Trigonal BaMoH6 from first principles

BaMoH6 was built from BaMoF6 (R-3m; itself a constructed crystal) by replacing F by H.

We optimised the atoms and lattice with plane-wave PBEsol in our DFT code, keeping the symmetry. For comparison we relaxed it with the hybrid HSE06 (our DFT code) and r2SCAN (our DFT code).

Computing times, on virtual CPUs of a shared AMD EPYC server
Method | k-points | One run
PBEsol (our DFT code) | 8×8×8 | 41 s on 1 CPU
SCAN+rVV10 (VASP) | 8×8×8 | not given
r2SCAN (our DFT code) | 8×8×8 | 34 s on 1 CPU
HSE06 (our DFT code) | 8×8×8 | 50 s on 6 CPUs
PBEsol+DMFT (w2dynamics) | 8×8×8 | not given
One run is the wall time to compute the 8-atom cell from scratch, at fixed geometry with those k-points, plus any analysis of its bands, orbitals and charges, which differs between methods. DMFT's k-points and times are for primitive cells, which can have fewer atoms, and one run covers its bands and all the iterations of its loop.

A machine-learned potential finds that this structure, once disturbed, distorts and gains at least 382 meV per atom. HSE06 tends to make a metal's bands too wide and its moments too large, so a GGA is often nearer to measurement. The density of states is a broadened average over interpolated bands, and can be 20% or more from the value at the Fermi level itself. Bulk BaMoH6 was computed with parallel spins. At its relaxed geometry under PBEsol, the lower of two antiparallel starts ends about 55 meV per magnetic atom lower, so the moment, gap and stability given are not the ground state's.

{"space_group": "R-3m (No. 166, hexagonal axes)", "abc_angstrom": [6.772, 6.772, 7.22], "angles": [90, 90, 120], "sites": [["H", "18h", 0.2215, 0.1108, 0.3236], ["Mo", "3b", 0, 0, 0.5], ["Ba", "3a", 0, 0, 0]]}

Property | PBEsol | HSE06 | r2SCAN
Formation energy (eV/atom) | 0.197 | 0.168 | 0.125
Spin moment per atom (μB) | 0.27 | 0.25 | 0.26
Volume per atom (Å³) | 11.95 | 12.92 | 12.93
Density of states at E_F (states/eV per atom) | 0.72 | 0.38 | 0.60
Highest phonon at Γ (cm⁻¹) | 1683 | 1797 | 1738

It has no band gap in PBEsol, and the states at the Fermi level are mainly Mo d. It has none in HSE06 either. The hybrid HSE06 in the program VASP has no result, as it failed a test of convergence. Dynamical mean-field theory (PBEsol+DMFT in w2dynamics; U = 3.7 eV and J = 0.53 eV on Mo d) describes the paramagnet at 600 K. Such results depend on U and J. The paramagnet is a metal whose carriers scatter strongly off the large moments of Mo, so no mass enhancement is given. It has unscreened d moments of up to 2.9 μB.

At 0 K, PBEsol finds it unstable against strain. In PBEsol it is unstable against its elements.